Relaxed crystal structures

YbCo2Ge2 (I4/mmm), relaxed in r2SCAN:
{"group": "I4/mmm", "cell": {"a": 3.91, "c": 10.129}, "sites": [["Yb", "2a", 0, 0, 0], ["Co", "4d", 0, 0.5, 0.25], ["Ge", "4e", 0, 0, 0.3709]]}

BaCo2Ge2 (I4/mmm), relaxed in r2SCAN:
{"group": "I4/mmm", "cell": {"a": 3.983, "c": 12.344}, "sites": [["Ba", "2a", 0, 0, 0], ["Co", "4d", 0, 0.5, 0.25], ["Ge", "4e", 0, 0, 0.3436]]}

CsPt2Ge2 (I4/mmm), relaxed in r2SCAN:
{"group": "I4/mmm", "cell": {"a": 4.059, "c": 15.322}, "sites": [["Cs", "2a", 0, 0, 0], ["Pt", "4d", 0, 0.5, 0.25], ["Ge", "4e", 0, 0, 0.345]]}

RbPt2Ge2 (I4/mmm), relaxed in r2SCAN:
{"group": "I4/mmm", "cell": {"a": 4.075, "c": 14.411}, "sites": [["Rb", "2a", 0, 0, 0], ["Pt", "4d", 0, 0.5, 0.25], ["Ge", "4e", 0, 0, 0.35]]}

RbPd2Ge2 (I4/mmm), relaxed in r2SCAN:
{"group": "I4/mmm", "cell": {"a": 4.19, "c": 13.918}, "sites": [["Rb", "2a", 0, 0, 0], ["Pd", "4d", 0, 0.5, 0.25], ["Ge", "4e", 0, 0, 0.3449]]}

RbIr2Ge2 (I4/mmm), relaxed in r2SCAN:
{"group": "I4/mmm", "cell": {"a": 4.142, "c": 13.2}, "sites": [["Rb", "2a", 0, 0, 0], ["Ir", "4d", 0, 0.5, 0.25], ["Ge", "4e", 0, 0, 0.3469]]}
